Relaxed point defects in RbErZnSe3 (Cmcm)

Each is one defect in a periodic cell, named by the atoms that it adds and removes. Nearby atoms may have rearranged, and its site needn't be the most stable one. Unless it was free, the lattice is the bulk crystal's, which may come from another functional.

Br in place of one Se atom (BrEr8Rb8Se23Zn8, charge -1), relaxed in r2SCAN+rVV10:
48
Lattice="6.1218 -7.5089 0 10.2029 7.5089 0 -2.0406 -7.5089 10.7698" pbc="T T T"
Er 4.104 -0.044 0.038
Er 8.186 0.018 0.053
Se 8.239 -5.671 0.638
Se 6.128 1.865 0.65
Se 10.196 1.908 0.689
Se 14.278 1.875 0.656
Rb 6.173 -3.701 2.322
Se 6.142 -8.403 2.695
Zn 4.087 -6.927 2.709
Zn 8.22 -6.927 2.715
Se 4.106 -0.922 2.721
Se 8.181 -0.895 2.725
Se 12.234 -0.883 2.699
Zn 6.133 0.565 2.702
Zn 10.175 0.621 2.744
Rb 8.16 3.866 2.736
Rb 2.047 -3.669 2.813
Rb 10.202 -3.661 2.772
Se 4.096 -5.676 4.777
Se 8.256 -5.733 4.802
Se 6.131 1.839 4.756
Se 10.127 1.797 4.846
Br 6.124 -2.458 5.312
Er 6.171 -7.521 5.386
Er 12.228 -0.016 5.397
Er 4.262 -0.096 5.563
Er 8.006 -0.107 5.555
Se 4.104 -9.395 6.017
Se 2.117 -1.88 6.082
Se 10.183 -1.89 6.069
Zn 6.137 -0.411 7.836
Rb 8.045 -3.759 8.018
Rb 6.219 -11.315 8.095
Zn 4.102 -8.113 8.07
Zn 8.165 -8.066 8.124
Se 2.091 -6.622 8.096
Se 6.11 -6.619 8.092
Rb 12.26 -3.888 8.093
Rb 4.14 -3.827 8.099
Zn 10.245 -0.576 8.116
Se 10.028 -6.44 8.153
Se 8.358 1.037 8.164
Se 6.114 -1.735 10.005
Se 4.118 -9.382 10.129
Se 0.007 -9.395 10.16
Se 8.175 -9.359 10.181
Er 10.208 -7.456 10.737
Er 8.171 0.02 10.731

Br in place of one Se atom (BrEr8Rb8Se23Zn8, charge -3), relaxed in r2SCAN+rVV10:
48
Lattice="6.1218 -7.5089 0 10.2029 7.5089 0 -2.0406 -7.5089 10.7698" pbc="T T T"
Er 16.254 0.022 0.032
Er 8.213 0.051 0.033
Se 10.202 1.947 0.412
Se 4.168 -5.499 0.495
Se 8.141 -5.69 0.616
Er 12.268 -0.016 0.599
Se 6.088 1.867 0.643
Se 6.067 -8.357 2.702
Zn 8.114 -6.996 2.696
Zn 3.801 -6.721 2.712
Rb 9.866 -3.844 2.694
Rb 2.032 -3.669 2.696
Rb 6.121 -3.63 2.699
Br 12.317 -2.076 2.717
Se 4.064 -0.903 2.701
Se 8.155 -0.799 2.7
Zn 6.093 0.57 2.704
Zn 10.512 0.677 2.698
Rb 8.503 3.539 2.671
Se 8.14 -5.688 4.774
Se 12.204 -5.636 4.76
Er 12.266 -0.005 4.815
Se 4.167 -5.483 4.919
Se 10.187 1.962 4.967
Er 6.05 -7.475 5.371
Er 8.213 0.057 5.367
Er 10.208 -7.509 5.47
Se 10.224 -1.838 5.935
Se 4.052 -9.347 5.967
Se 6.145 -1.846 6.047
Se 8.15 -9.354 6.062
Zn 4.049 -8.098 8.029
Se 2.044 -6.629 8.021
Rb 12.24 -3.857 8.027
Zn 10.244 -0.588 8.002
Rb 6.121 -11.353 8.08
Se 6.122 -6.634 8.087
Rb 4.078 -3.852 8.136
Rb 8.171 -3.842 8.068
Zn 6.088 -0.59 8.144
Se 8.159 0.873 8.086
Zn 8.202 -8.107 8.164
Se 10.203 -6.636 8.15
Se -0.018 -9.356 10.1
Se 4.095 -9.361 10.123
Se 8.181 -9.358 10.231
Se 6.087 -1.845 10.209
Er 2.043 -7.512 10.7

Br in place of one Se atom (BrEr8Rb8Se23Zn8, charge -2, atomic moments summing to 0.7 μB), loosely relaxed in r2SCAN+rVV10:
48
Lattice="6.1218 -7.5089 0 10.2029 7.5089 0 -2.0406 -7.5089 10.7698" pbc="T T T"
Er 4.096 -0.038 0.044
Er 8.166 0.016 0.057
Se 8.228 -5.664 0.637
Se 6.117 1.846 0.684
Se 10.182 1.905 0.682
Se 14.27 1.883 0.661
Rb 6.163 -3.701 2.365
Se 6.133 -8.398 2.691
Zn 4.073 -6.931 2.709
Zn 8.212 -6.931 2.715
Se 4.094 -0.925 2.705
Se 8.16 -0.894 2.717
Se 12.219 -0.88 2.688
Zn 10.158 0.617 2.742
Rb 8.159 3.877 2.726
Rb 2.036 -3.666 2.83
Rb 10.172 -3.647 2.782
Zn 6.114 0.582 2.807
Se 12.242 -5.471 4.744
Se 4.072 -5.689 4.773
Se 8.256 -5.731 4.783
Se 10.109 1.808 4.826
Er 6.192 -7.503 5.385
Br 6.093 -2.639 5.407
Er 12.176 -0.01 5.391
Er 4.404 -0.101 5.522
Er 7.841 -0.104 5.51
Se 4.096 -9.372 6.007
Se 2.111 -1.859 6.063
Se 10.148 -1.858 6.059
Zn 6.128 -0.454 7.843
Rb 12.244 -3.878 8.022
Rb 8.051 -3.747 8.004
Rb 6.203 -11.306 8.058
Zn 4.09 -8.102 8.059
Zn 8.174 -8.053 8.097
Se 2.077 -6.61 8.097
Se 6.1 -6.608 8.097
Se 10.037 -6.441 8.149
Rb 4.132 -3.804 8.068
Zn 10.206 -0.549 8.096
Se 8.32 1.048 8.166
Se 6.108 -1.741 10.041
Se -0.002 -9.383 10.145
Se 4.101 -9.381 10.119
Se 8.164 -9.352 10.166
Er 14.287 -7.477 10.721
Er 10.2 -7.447 10.721

Br in place of one Se atom (BrEr8Rb8Se23Zn8, atomic moments summing to 0.6 μB), relaxed in r2SCAN+rVV10:
48
Lattice="6.1218 -7.5089 0 10.2029 7.5089 0 -2.0406 -7.5089 10.7698" pbc="T T T"
Er 4.106 -0.026 0.021
Er 8.178 0.009 0.031
Se 8.211 -5.664 0.633
Se 14.291 1.862 0.635
Se 6.133 1.865 0.651
Se 10.212 1.883 0.659
Rb 6.152 -3.699 2.488
Se 6.135 -8.415 2.69
Zn 4.091 -6.919 2.7
Zn 8.196 -6.933 2.697
Rb 10.21 -3.658 2.729
Se 4.101 -0.915 2.715
Se 8.178 -0.895 2.719
Se 12.252 -0.899 2.692
Zn 6.13 0.579 2.704
Zn 10.201 0.598 2.714
Rb 8.168 3.852 2.725
Rb 2.055 -3.669 2.753
Se 4.093 -5.669 4.771
Se 8.201 -5.689 4.769
Se 6.127 1.841 4.775
Se 10.171 1.817 4.802
Er 6.141 -7.531 5.386
Er 12.252 -0.025 5.392
Er 4.134 -0.013 5.453
Er 8.118 -0.026 5.469
Br 6.116 -2.283 5.565
Se 4.102 -9.397 6.021
Se 2.096 -1.879 6.046
Se 10.188 -1.884 6.045
Zn 6.152 -0.353 7.997
Rb 6.187 -11.335 8.102
Zn 4.1 -8.12 8.081
Zn 8.163 -8.107 8.107
Se 2.07 -6.632 8.085
Se 6.126 -6.626 8.083
Se 10.115 -6.523 8.11
Rb 4.103 -3.859 8.114
Rb 12.266 -3.862 8.104
Rb 8.117 -3.811 8.074
Zn 10.243 -0.608 8.109
Se 8.297 0.988 8.126
Se 6.126 -1.778 9.989
Se 4.108 -9.383 10.146
Se 0.012 -9.392 10.164
Se 8.175 -9.367 10.173
Er -2.019 -7.502 10.762
Er 10.209 -7.485 10.765

Br in place of one Se atom (BrEr16Rb16Se47Zn16, charge +1), relaxed in r2SCAN+rVV10:
96
Lattice="8.1623 0 -10.7698 -8.1623 0 -10.7698 0 15.0178 0" pbc="T T T"
Se -0.001 9.395 -20.912
Rb -0.005 3.839 -18.968
Se -0.003 14.153 -18.865
Se -2.045 6.637 -18.834
Se 2.041 6.637 -18.834
Zn -0.003 8.137 -18.85
Se -2.04 1.895 -16.798
Se 2.032 1.895 -16.799
Se -0.001 9.348 -16.748
Er -0.003 0.021 -16.175
Er -2.162 7.638 -16.208
Er 2.158 7.636 -16.207
Se -2.039 13.162 -15.561
Se 2.035 13.162 -15.561
Se -4.056 5.672 -15.547
Br -0.004 5.674 -15.525
Se 4.054 5.67 -15.546
Se -4.087 0.883 -13.48
Se -0.002 0.893 -13.481
Se 4.084 0.884 -13.48
Zn -4.099 6.889 -13.46
Zn 4.098 6.888 -13.46
Se -2.051 8.417 -13.492
Se 2.049 8.415 -13.492
Rb -4.087 11.2 -13.474
Rb -0.001 11.198 -13.478
Rb 4.081 11.199 -13.475
Zn -2.042 14.404 -13.483
Zn 2.039 14.404 -13.484
Rb -2.079 3.616 -13.391
Rb 2.073 3.617 -13.388
Zn -0.001 7.083 -13.321
Se -4.097 5.654 -11.388
Se -0.003 5.656 -11.407
Se 4.092 5.654 -11.387
Se -6.125 13.153 -11.406
Se -2.038 13.156 -11.407
Se 2.032 13.157 -11.407
Se 6.119 13.153 -11.407
Er -4.082 0.005 -10.789
Er -0.003 0.017 -10.789
Er 4.076 0.005 -10.789
Er -6.133 7.53 -10.777
Er -2.067 7.519 -10.754
Er 2.063 7.518 -10.754
Er 6.13 7.53 -10.776
Se -6.119 1.875 -10.181
Se -2.044 1.882 -10.17
Se 2.04 1.882 -10.169
Se 6.114 1.874 -10.181
Se -4.086 9.394 -10.161
Se -0.002 9.37 -10.172
Se 4.083 9.394 -10.162
Zn -6.124 0.633 -8.099
Zn -2.046 0.634 -8.094
Zn 2.039 0.633 -8.093
Zn 6.116 0.633 -8.098
Rb -4.083 3.849 -8.102
Rb -0.002 3.845 -8.087
Rb 4.08 3.85 -8.101
Se -2.04 6.62 -8.083
Se 2.035 6.62 -8.082
Zn -4.066 8.135 -8.102
Zn -0.003 8.135 -8.092
Zn 4.06 8.136 -8.102
Rb -6.129 11.403 -8.091
Rb -2.029 11.405 -8.12
Rb 2.025 11.403 -8.121
Rb 6.125 11.402 -8.092
Se -4.084 14.149 -8.094
Se 4.078 14.148 -8.095
Se -0.004 14.154 -8.098
Se -2.044 1.884 -6.019
Se 2.038 1.884 -6.019
Se -4.034 9.421 -6.035
Se -0.004 9.389 -6.022
Se 4.03 9.421 -6.036
Er -4.087 0.018 -5.404
Er -0.002 0.01 -5.403
Er 4.081 0.016 -5.404
Er -2.014 7.511 -5.386
Er 2.011 7.513 -5.386
Se 0 5.641 -4.76
Se -2.046 13.158 -4.794
Se 2.042 13.158 -4.793
Se -0.002 0.887 -2.711
Rb -2.04 3.643 -2.698
Rb 2.037 3.643 -2.699
Zn 0 6.909 -2.692
Se -2.044 8.413 -2.699
Se 2.042 8.413 -2.699
Rb -0.003 11.186 -2.721
Zn -2.039 14.399 -2.714
Zn 2.036 14.398 -2.714
Se -0.002 5.658 -0.624
Er -0.003 0.006 -0.022

Br in place of one Se atom (BrEr8Rb8Se23Zn8, atomic moments summing to 0.6 μB), relaxed in HSE06:
48
Lattice="6.1218 -7.5089 0 10.2029 7.5089 0 -2.0406 -7.5089 10.7698" pbc="T T T"
Er 4.106 -0.025 0.022
Er 8.179 0.005 0.031
Se 8.212 -5.674 0.633
Se 14.296 1.848 0.636
Se 6.136 1.852 0.64
Se 10.209 1.868 0.658
Rb 6.154 -3.713 2.492
Se 6.138 -8.43 2.692
Zn 4.093 -6.939 2.702
Zn 8.2 -6.947 2.703
Rb 10.208 -3.68 2.729
Se 4.103 -0.928 2.716
Se 8.173 -0.912 2.719
Se 12.248 -0.914 2.693
Zn 6.133 0.566 2.701
Zn 10.197 0.583 2.72
Rb 8.171 3.829 2.722
Rb 2.055 -3.691 2.755
Se 4.092 -5.681 4.775
Se 8.206 -5.701 4.784
Se 6.126 1.818 4.784
Se 10.166 1.807 4.814
Er 6.142 -7.529 5.388
Er 12.25 -0.024 5.394
Br 6.121 -2.243 5.529
Er 4.125 -0.015 5.45
Er 8.127 -0.025 5.463
Se 4.103 -9.386 6.011
Se 2.093 -1.868 6.044
Se 10.185 -1.873 6.041
Zn 6.15 -0.332 7.999
Rb 6.185 -11.316 8.094
Zn 4.103 -8.111 8.08
Zn 8.16 -8.091 8.107
Se 2.075 -6.619 8.087
Se 6.126 -6.609 8.085
Se 10.118 -6.51 8.106
Rb 4.09 -3.846 8.12
Rb 8.128 -3.799 8.085
Rb 12.26 -3.833 8.097
Zn 10.243 -0.591 8.107
Se 8.294 1.002 8.121
Se 6.125 -1.765 9.987
Se 0.01 -9.377 10.168
Se 4.108 -9.373 10.154
Se 8.175 -9.358 10.174
Er -2.016 -7.502 10.764
Er 10.206 -7.484 10.767

Br in place of one Se atom (BrEr8Rb8Se23Zn8, charge -1), relaxed in HSE06:
48
Lattice="6.1218 -7.5089 0 10.2029 7.5089 0 -2.0406 -7.5089 10.7698" pbc="T T T"
Er 4.105 -0.042 0.037
Er 8.184 0.016 0.05
Se 8.237 -5.684 0.645
Se 6.129 1.851 0.641
Se 10.192 1.89 0.693
Se 14.287 1.863 0.657
Rb 6.173 -3.709 2.33
Se 6.147 -8.422 2.695
Zn 4.091 -6.949 2.71
Zn 8.228 -6.948 2.726
Se 4.109 -0.94 2.716
Se 8.173 -0.909 2.72
Se 12.234 -0.901 2.697
Zn 6.129 0.555 2.702
Rb 8.164 3.844 2.732
Rb 2.052 -3.693 2.815
Rb 10.199 -3.684 2.776
Zn 10.171 0.599 2.753
Se 4.094 -5.693 4.784
Se 8.265 -5.749 4.817
Se 6.13 1.828 4.763
Se 10.12 1.782 4.859
Br 6.127 -2.424 5.277
Er 6.173 -7.52 5.384
Er 12.228 -0.018 5.396
Er 8.012 -0.101 5.547
Er 4.255 -0.096 5.555
Se 4.106 -9.382 6.003
Se 2.11 -1.873 6.074
Se 10.18 -1.874 6.067
Zn 6.138 -0.393 7.834
Rb 8.061 -3.741 8.033
Rb 6.209 -11.3 8.089
Zn 4.104 -8.105 8.068
Zn 8.167 -8.051 8.117
Se 2.095 -6.612 8.096
Se 6.11 -6.605 8.09
Rb 12.256 -3.862 8.085
Rb 4.123 -3.808 8.106
Zn 10.243 -0.558 8.118
Se 10.035 -6.431 8.153
Se 8.356 1.051 8.164
Se 6.109 -1.713 10.005
Se 4.116 -9.371 10.139
Se 0.009 -9.378 10.169
Se 8.174 -9.342 10.182
Er -2.028 -7.488 10.733
Er 10.203 -7.448 10.741

Br in place of one Se atom (BrEr8Rb8Se23Zn8, charge -3), relaxed in HSE06:
48
Lattice="6.1218 -7.5089 0 10.2029 7.5089 0 -2.0406 -7.5089 10.7698" pbc="T T T"
Er 4.084 -0.087 0.09
Er 8.189 -0.059 0.102
Se 8.228 -5.684 0.636
Se 10.173 1.863 0.669
Se 14.259 1.876 0.666
Se 6.132 1.656 0.883
Rb 6.18 -3.688 2.371
Se 3.877 -1.133 2.623
Se 6.072 -8.433 2.682
Zn 8.171 -7.012 2.683
Zn 4.069 -6.947 2.715
Se 8.381 -1.087 2.651
Se 12.269 -0.917 2.681
Zn 10.208 0.54 2.717
Rb 1.951 -3.758 2.798
Rb 8.101 3.77 2.83
Rb 10.313 -3.796 2.879
Zn 6.112 0.275 3.035
Se 8.239 -5.726 4.726
Se 4.062 -5.683 4.78
Se 10.138 1.817 4.782
Se 12.274 -5.161 5.282
Er 4.437 0.067 5.348
Er 7.815 0.075 5.347
Er 6.182 -7.493 5.383
Br 6.076 -2.58 5.363
Er 12.186 -0.019 5.406
Se 4.104 -9.329 6.01
Se 2.155 -1.778 5.999
Se 10.089 -1.745 6.034
Zn 6.14 -0.331 7.736
Rb 8.084 -3.713 7.921
Rb 6.204 -11.267 7.951
Rb 4.122 -3.774 7.992
Zn 4.101 -8.053 8.07
Zn 8.205 -8.024 8.062
Se 2.08 -6.587 8.113
Se 6.116 -6.582 8.109
Se 10.045 -6.408 8.147
Zn 10.156 -0.484 8.089
Rb 12.197 -3.783 8.209
Se 8.313 1.133 8.176
Se 6.108 -1.697 9.931
Se 4.112 -9.392 10.103
Se 8.198 -9.37 10.104
Se 10.139 -1.842 10.123
Er 10.194 -7.457 10.684
Er 14.27 -7.449 10.693

Br in place of one Se atom (BrEr8Rb8Se23Zn8, charge -2, atomic moments summing to 0.7 μB), relaxed in HSE06:
48
Lattice="6.1218 -7.5089 0 10.2029 7.5089 0 -2.0406 -7.5089 10.7698" pbc="T T T"
Er 4.099 -0.036 0.04
Er 8.165 0.017 0.054
Se 8.229 -5.676 0.645
Se 6.116 1.839 0.676
Se 10.177 1.889 0.689
Se 14.276 1.873 0.667
Rb 6.169 -3.711 2.385
Se 6.133 -8.419 2.691
Zn 4.072 -6.954 2.713
Zn 8.223 -6.956 2.725
Se 4.102 -0.947 2.702
Se 8.15 -0.907 2.714
Se 12.214 -0.902 2.686
Rb 8.159 3.853 2.732
Rb 2.039 -3.689 2.845
Rb 10.172 -3.671 2.795
Zn 6.111 0.571 2.801
Zn 10.151 0.598 2.756
Se 4.071 -5.703 4.78
Se 8.262 -5.742 4.791
Se 12.242 -5.502 4.76
Se 10.111 1.805 4.837
Er 6.195 -7.504 5.383
Br 6.094 -2.598 5.389
Er 12.176 -0.012 5.389
Er 4.39 -0.1 5.506
Er 7.854 -0.1 5.499
Se 4.095 -9.36 5.995
Se 2.109 -1.858 6.055
Se 10.144 -1.85 6.053
Zn 6.127 -0.431 7.845
Rb 6.195 -11.292 8.039
Rb 12.232 -3.848 8.016
Rb 8.067 -3.733 8.005
Zn 4.093 -8.086 8.053
Zn 8.18 -8.041 8.086
Se 2.078 -6.598 8.094
Se 6.106 -6.593 8.093
Rb 4.119 -3.784 8.066
Zn 10.203 -0.536 8.089
Se 10.046 -6.432 8.151
Se 8.319 1.063 8.165
Se 6.102 -1.72 10.038
Se 4.101 -9.37 10.121
Se -0.002 -9.364 10.15
Se 8.16 -9.333 10.167
Er 4.087 -14.981 10.724
Er 10.191 -7.438 10.728

Cu in place of one Zn atom (CuEr8Rb8Se24Zn7, charge +3), relaxed in r2SCAN+rVV10:
48
Lattice="6.1218 -7.5089 0 10.2029 7.5089 0 -2.0406 -7.5089 10.7698" pbc="T T T"
Er 6.099 -7.491 0.009
Se 8.175 -5.635 0.603
Se 10.208 1.877 0.611
Se 14.288 1.884 0.611
Se 6.173 1.803 0.658
Se 6.143 -8.378 2.676
Zn 4.088 -6.881 2.682
Zn 8.156 -6.873 2.689
Rb 2.055 -3.626 2.7
Rb 6.119 -3.623 2.679
Rb 10.193 -3.629 2.664
Se 12.24 -0.875 2.687
Se 4.139 -0.791 2.698
Se 8.118 -0.792 2.674
Cu 6.128 0.628 2.689
Zn 10.223 0.636 2.68
Rb 8.185 3.872 2.72
Se 6.089 1.796 4.723
Se 4.1 -5.636 4.758
Se 8.166 -5.635 4.758
Se 10.197 1.857 4.774
Er 2.077 -7.493 5.356
Er 6.12 -7.515 5.371
Er 10.16 -7.538 5.421
Er 8.19 -0.021 5.399
Se 4.074 -9.391 6.007
Se 2.032 -1.884 5.995
Se 6.138 -1.855 5.995
Se 10.224 -1.875 5.996
Rb 4.105 -3.868 8.029
Rb 6.13 -11.366 8.09
Zn 4.083 -8.127 8.068
Zn 8.168 -8.137 8.071
Se 2.047 -6.612 8.075
Se 6.122 -6.645 8.067
Se 10.208 -6.639 8.073
Rb 8.164 -3.887 8.076
Rb 12.249 -3.877 8.128
Zn 6.127 -0.617 8.081
Zn 10.216 -0.595 8.068
Se 8.169 0.887 8.059
Se -0.002 -9.366 10.146
Se 8.198 -9.399 10.146
Se 6.136 -1.878 10.145
Se 4.085 -9.363 10.155
Er 2.031 -7.514 10.739
Er 6.181 -7.537 10.721
Er 10.22 -7.503 10.767

Cu in place of one Zn atom (CuEr8Rb8Se24Zn7, charge -3), loosely relaxed in r2SCAN+rVV10:
48
Lattice="6.1218 -7.5089 0 10.2029 7.5089 0 -2.0406 -7.5089 10.7698" pbc="T T T"
Er 4.122 0.028 0.022
Er 12.214 -0.037 0.046
Er 8.084 0.074 0.034
Er 10.212 7.439 0.042
Se 8.138 -5.658 0.608
Se 6.092 1.913 0.624
Se 10.193 1.887 0.63
Se 14.294 1.702 0.816
Se 6.344 -8.601 2.606
Se 11.989 -1.057 2.595
Zn 8.2 -6.993 2.653
Rb 10.117 -3.733 2.677
Se 4.123 -0.895 2.678
Se 8.087 -0.903 2.678
Zn 10.114 0.541 2.663
Cu 6.107 0.628 2.697
Rb 8.117 3.885 2.705
Rb 2.184 -3.756 2.816
Rb 6.049 -3.687 2.769
Zn 4.065 -7.188 2.957
Se 8.127 -5.63 4.674
Se 10.203 1.892 4.683
Se 12.22 -5.596 4.774
Er 2.268 -7.362 5.195
Er 5.88 -7.363 5.192
Er 10.201 -7.467 5.319
Se 4.102 -5.197 5.291
Er 8.131 0.058 5.307
Se 10.251 -1.769 5.942
Se 8.098 -9.258 5.975
Se 6.12 -1.811 6.022
Se 4.082 -9.376 6.058
Rb 8.152 -3.838 7.939
Rb 6.154 -11.351 7.983
Zn 8.087 -8.066 8.049
Rb 12.233 -3.852 7.982
Zn 10.233 -0.584 8.027
Zn 4.077 -8.05 8.075
Se 2.023 -6.612 8.076
Se 6.098 -6.579 8.087
Se 10.181 -6.599 8.086
Zn 6.119 -0.54 8.075
Se 8.167 0.911 8.09
Rb 4.019 -3.796 8.276
Se 0.028 -9.396 10.076
Se 4.071 -9.378 10.127
Se 8.068 -9.339 10.119
Se 6.123 -1.889 10.101

Cu in place of one Zn atom (CuEr8Rb8Se24Zn7, charge +2, atomic moments summing to 0.7 μB), relaxed in r2SCAN+rVV10:
48
Lattice="6.1218 -7.5089 0 10.2029 7.5089 0 -2.0406 -7.5089 10.7698" pbc="T T T"
Er 6.108 -7.503 0.011
Er 12.255 -0.004 0.004
Se 8.171 -5.638 0.609
Se 10.204 1.868 0.606
Se 14.287 1.876 0.615
Se 6.162 1.788 0.661
Se 6.136 -8.379 2.689
Zn 4.087 -6.883 2.688
Zn 8.149 -6.867 2.695
Rb 2.053 -3.621 2.691
Rb 6.122 -3.618 2.686
Rb 10.181 -3.626 2.672
Se 12.243 -0.872 2.696
Se 4.127 -0.784 2.703
Se 8.128 -0.784 2.682
Cu 6.123 0.618 2.691
Zn 10.225 0.644 2.686
Rb 8.181 3.872 2.702
Se 6.096 1.798 4.718
Se 4.09 -5.634 4.76
Se 8.16 -5.634 4.771
Se 10.199 1.871 4.772
Er 2.063 -7.493 5.371
Er 6.119 -7.513 5.379
Er 10.168 -7.533 5.418
Er 8.188 -0.017 5.406
Se 4.077 -9.388 6.001
Se 2.038 -1.887 5.997
Se 6.133 -1.857 5.997
Se 10.219 -1.878 5.998
Rb 4.104 -3.879 8.034
Rb 6.126 -11.381 8.078
Zn 4.078 -8.143 8.073
Zn 8.165 -8.15 8.076
Se 6.122 -6.658 8.074
Se 2.041 -6.632 8.083
Se 10.199 -6.646 8.081
Rb 8.161 -3.886 8.075
Rb 12.246 -3.88 8.105
Zn 6.118 -0.629 8.086
Zn 10.207 -0.617 8.079
Se 8.163 0.873 8.071
Se -0.004 -9.389 10.156
Se 4.079 -9.38 10.157
Se 8.189 -9.413 10.151
Se 6.127 -1.883 10.156
Er 6.168 -7.552 10.735
Er 2.023 -7.529 10.747

Cu in place of one Zn atom (CuEr16Rb16Se48Zn15, charge -1), relaxed in r2SCAN+rVV10:
96
Lattice="8.1623 0 -10.7698 -8.1623 0 -10.7698 0 15.0178 0" pbc="T T T"
Se -0.003 9.394 -20.935
Zn 2.038 0.614 -18.847
Rb -0.002 3.921 -18.847
Cu -0.002 8.116 -18.846
Rb -2.005 11.3 -18.847
Rb 2.001 11.3 -18.846
Se -0.001 14.126 -18.847
Se -2.04 1.867 -16.777
Se 2.041 1.866 -16.777
Se 0 9.393 -16.759
Er -0.001 0 -16.155
Er -1.984 7.541 -16.23
Er 1.982 7.541 -16.23
Er 4.079 15.016 -16.155
Se -0.003 5.639 -15.526
Se -4.074 5.657 -15.541
Se 4.068 5.658 -15.541
Se -2.044 13.154 -15.531
Se 2.039 13.154 -15.531
Se -4.083 0.895 -13.462
Se -0.001 0.897 -13.462
Se 4.08 0.896 -13.462
Rb -6.117 3.691 -13.461
Rb -2.047 3.691 -13.462
Rb 2.046 3.692 -13.463
Rb 6.115 3.692 -13.462
Zn -4.082 6.899 -13.462
Zn 0 6.899 -13.465
Zn 4.081 6.9 -13.462
Se -6.121 8.389 -13.453
Se -2.044 8.388 -13.47
Se 2.041 8.389 -13.471
Se 6.119 8.389 -13.453
Rb -4.081 11.13 -13.463
Rb -0.001 11.119 -13.5
Rb 4.081 11.13 -13.462
Zn -2.041 14.406 -13.462
Zn 2.04 14.406 -13.462
Se 0 5.643 -11.383
Se -4.091 5.658 -11.382
Se 4.092 5.659 -11.382
Se -2.038 13.15 -11.394
Se -6.121 13.154 -11.394
Se 2.039 13.15 -11.394
Se 6.121 13.155 -11.393
Er -0.001 -0.001 -10.771
Er 4.081 -0.001 -10.769
Er -2.054 7.512 -10.781
Er 2.052 7.512 -10.782
Er -4.083 15.016 -10.769
Er -6.181 7.541 -10.694
Er 6.179 7.541 -10.694
Se -0.003 9.385 -10.153
Se -6.124 1.866 -10.147
Se -2.043 1.864 -10.146
Se 2.038 1.865 -10.147
Se 6.12 1.867 -10.148
Se -4.081 9.38 -10.143
Se 4.076 9.38 -10.144
Zn -2.047 0.607 -8.077
Zn 2.044 0.611 -8.077
Zn 6.122 0.615 -8.077
Rb -4.083 3.896 -8.077
Rb -0.002 3.882 -8.077
Rb 4.08 3.896 -8.077
Se -6.112 6.621 -8.078
Se -2.026 6.629 -8.077
Se 2.025 6.63 -8.077
Se 6.11 6.622 -8.077
Zn -4.089 8.103 -8.077
Zn -0.002 8.135 -8.077
Zn 4.087 8.105 -8.077
Rb -2.047 11.342 -8.078
Rb 2.044 11.342 -8.077
Se -4.088 14.118 -8.078
Se 0 14.125 -8.078
Se 4.086 14.12 -8.078
Se -2.041 1.864 -6.009
Se 2.041 1.865 -6.008
Se -4.078 9.38 -6.012
Se 0.001 9.385 -6.001
Se 4.079 9.381 -6.011
Er -0.001 -0.001 -5.384
Er 4.081 -0.001 -5.385
Er -2.055 7.512 -5.372
Er 2.053 7.512 -5.373
Se -0.002 5.643 -4.771
Se -2.042 13.15 -4.76
Se 2.037 13.15 -4.76
Se -0.001 0.897 -2.693
Zn 0 6.899 -2.689
Rb -0.001 11.119 -2.655
Zn -2.041 14.406 -2.693
Zn 2.04 14.406 -2.693
Se 0 5.638 -0.628
Er -0.001 0 0.001

Mg in place of one Er atom (Er7MgRb8Se24Zn8, charge +1), relaxed in r2SCAN+rVV10:
48
Lattice="6.1218 -7.5089 0 10.2029 7.5089 0 -2.0406 -7.5089 10.7698" pbc="T T T"
Mg 0.538 -0.05 0.004
Er 4.088 -0.009 0
Se 14.42 1.182 0.346
Se 8.212 -5.63 0.642
Se 6.112 1.904 0.642
Se 10.084 1.971 0.662
Se 6.19 -8.421 2.665
Zn 4.107 -7.087 2.725
Zn 8.19 -6.888 2.71
Rb 6.169 -3.651 2.728
Rb 10.185 -3.655 2.744
Se 4.101 -0.909 2.704
Se 8.143 -0.876 2.705
Se 12.151 -0.859 2.662
Zn 6.114 0.613 2.708
Zn 10.122 0.66 2.734
Rb 2.012 -3.638 2.754
Rb 8.106 3.906 2.864
Se 4.076 -5.642 4.641
Se 12.223 -5.671 4.793
Se 8.167 -5.64 4.783
Se 10.181 1.893 4.793
Er 6.136 -7.518 5.337
Er 4.057 -0.02 5.383
Er 8.176 0.005 5.437
Er 12.223 0.016 5.375
Se 4.077 -9.35 5.973
Se 2.028 -1.894 5.996
Se 10.222 -1.88 5.957
Se 6.109 -1.862 6.131
Rb 12.279 -3.895 7.925
Rb 6.096 -11.384 8.027
Zn 8.102 -8.136 8.036
Rb 4.029 -3.886 8.003
Rb 8.186 -3.846 7.992
Zn 6.149 -0.408 8.041
Zn 4.066 -8.123 8.057
Se 2.037 -6.632 8.064
Se 6.093 -6.617 8.066
Se 10.122 -6.606 8.089
Zn 10.241 -0.68 8.056
Se 8.252 0.869 8.118
Se 0.078 -9.469 10.118
Se 4.065 -9.412 10.125
Se 8.078 -9.421 10.116
Se 12.35 -8.673 10.422
Er 5.999 -7.512 10.767
Er 9.803 -7.467 10.764
